Relaxed structures: P63/mmc Cd(0001) on Im-3m Mo(111)

9 cells of Cd(0001) on 4 of Mo(111), with [1-210] along [10-1]; the film is strained by −0.4% and −0.4% in the plane and +1.1% along its normal. The learned potential PET-MAD placed the film on the substrate, for up to three pairs of terminations. DFT then relaxed up to 6 Å on each side of the interface, with the rest of the substrate held and the rest of the film rigid, and the same atoms of each slab alone.

The interface (Cd45Mo52), relaxed in r2SCAN+rVV10:
97
Lattice="8.9062 0 0 -4.4531 7.713 0 0 0 38.4" pbc="T T F"
Mo -2.221 3.851 7.373
Mo 2.232 3.851 7.373
Mo -4.448 7.707 7.373
Mo 0.005 7.707 7.373
Mo 2.231 1.283 8.092
Mo 6.684 1.283 8.092
Mo 0.004 5.139 8.092
Mo 4.457 5.139 8.092
Mo 0.003 2.567 8.817
Mo 4.456 2.567 8.817
Mo -2.223 6.424 8.817
Mo 2.23 6.424 8.817
Mo -2.224 3.853 9.811
Mo 2.229 3.853 9.811
Mo -4.45 7.71 9.811
Mo 0.003 7.71 9.811
Mo 2.229 1.284 10.707
Mo 6.682 1.284 10.707
Mo 0.002 5.141 10.707
Mo 4.455 5.141 10.707
Mo 0.001 2.57 11.599
Mo 4.454 2.57 11.599
Mo -2.225 6.426 11.599
Mo 2.228 6.426 11.599
Mo 0 0 12.554
Mo 4.453 0 12.554
Mo -2.227 3.857 12.554
Mo 2.227 3.857 12.554
Mo 2.24 1.272 13.455
Mo 6.694 1.277 13.467
Mo 0.01 5.136 13.453
Mo 4.471 5.137 13.455
Mo 0.008 2.561 14.353
Mo 4.47 2.561 14.354
Mo -2.217 6.422 14.382
Mo 2.239 6.426 14.353
Mo 2.242 3.847 15.248
Mo -2.209 3.857 15.278
Mo -4.431 7.7 15.278
Mo 0.008 7.697 15.278
Mo 2.248 1.26 16.123
Mo 6.701 1.273 16.143
Mo 0.013 5.134 16.119
Mo 4.486 5.136 16.122
Mo 4.478 2.556 17.049
Mo 0.013 2.555 17.053
Mo 2.247 6.424 17.052
Mo -2.205 6.414 17.167
Mo 4.559 0.02 17.834
Mo 8.88 0.015 17.837
Mo 2.274 3.829 17.75
Mo 6.714 3.753 17.834
Cd 2.251 1.368 19.046
Cd 0.122 5.07 19.031
Cd 4.395 5.079 19.046
Cd -0.559 2.214 19.902
Cd 5.092 2.201 19.887
Cd 2.255 7.082 19.903
Cd -2.193 4.627 20.601
Cd -3.761 7.313 20.605
Cd -0.652 7.297 20.599
Cd 2.256 3.838 20.988
Cd 6.671 1.291 22.454
Cd 3.625 1.439 22.822
Cd -0.567 3.829 22.836
Cd 5.038 3.85 22.835
Cd 0.844 6.311 22.847
Cd 3.62 6.313 22.841
Cd 0.783 1.403 22.853
Cd -2.22 6.423 22.939
Cd -0.743 2.143 25.449
Cd 2.226 2.143 25.449
Cd 5.195 2.143 25.449
Cd -2.227 4.714 25.449
Cd 0.741 4.714 25.449
Cd 3.71 4.714 25.449
Cd -3.712 7.285 25.449
Cd -0.743 7.285 25.449
Cd 2.226 7.285 25.449
Cd 0.739 1.284 28.199
Cd 3.708 1.284 28.199
Cd 6.676 1.284 28.199
Cd -0.746 3.855 28.199
Cd 2.223 3.855 28.199
Cd 5.192 3.855 28.199
Cd -2.23 6.426 28.199
Cd 0.739 6.426 28.199
Cd 3.707 6.426 28.199
Cd -0.745 2.138 31.031
Cd 2.224 2.138 31.031
Cd 5.192 2.138 31.031
Cd -2.229 4.709 31.031
Cd 0.739 4.709 31.031
Cd 3.708 4.709 31.031
Cd -3.714 7.28 31.031
Cd -0.745 7.28 31.031
Cd 2.224 7.28 31.031

The strained slab of P63/mmc Cd(0001) alone (Cd45), relaxed in r2SCAN+rVV10:
45
Lattice="8.9062 0 0 -4.4531 7.713 0 0 0 25.6" pbc="T T F"
Cd -0.756 2.142 7.344
Cd 2.212 2.142 7.344
Cd 5.181 2.142 7.344
Cd -2.241 4.713 7.344
Cd 0.728 4.713 7.344
Cd 3.697 4.713 7.344
Cd -3.725 7.284 7.344
Cd -0.756 7.284 7.344
Cd 2.213 7.284 7.344
Cd 0.737 1.282 10.084
Cd 3.706 1.282 10.084
Cd 6.675 1.282 10.084
Cd -0.747 3.853 10.084
Cd 2.221 3.853 10.084
Cd 5.19 3.853 10.084
Cd -2.232 6.424 10.084
Cd 0.737 6.424 10.084
Cd 3.706 6.424 10.084
Cd -0.748 2.14 12.793
Cd 2.221 2.14 12.793
Cd 5.189 2.14 12.793
Cd -2.232 4.711 12.793
Cd 0.736 4.711 12.793
Cd 3.705 4.711 12.793
Cd -3.717 7.282 12.793
Cd -0.748 7.282 12.793
Cd 2.221 7.282 12.793
Cd 0.734 1.281 15.543
Cd 3.702 1.281 15.543
Cd 6.671 1.281 15.543
Cd -0.751 3.852 15.543
Cd 2.218 3.852 15.543
Cd 5.187 3.852 15.543
Cd -2.235 6.423 15.543
Cd 0.734 6.423 15.543
Cd 3.702 6.423 15.543
Cd -0.75 2.135 18.375
Cd 2.219 2.135 18.375
Cd 5.187 2.135 18.375
Cd -2.235 4.706 18.375
Cd 0.734 4.706 18.375
Cd 3.703 4.706 18.375
Cd -3.719 7.277 18.375
Cd -0.75 7.277 18.375
Cd 2.219 7.277 18.375
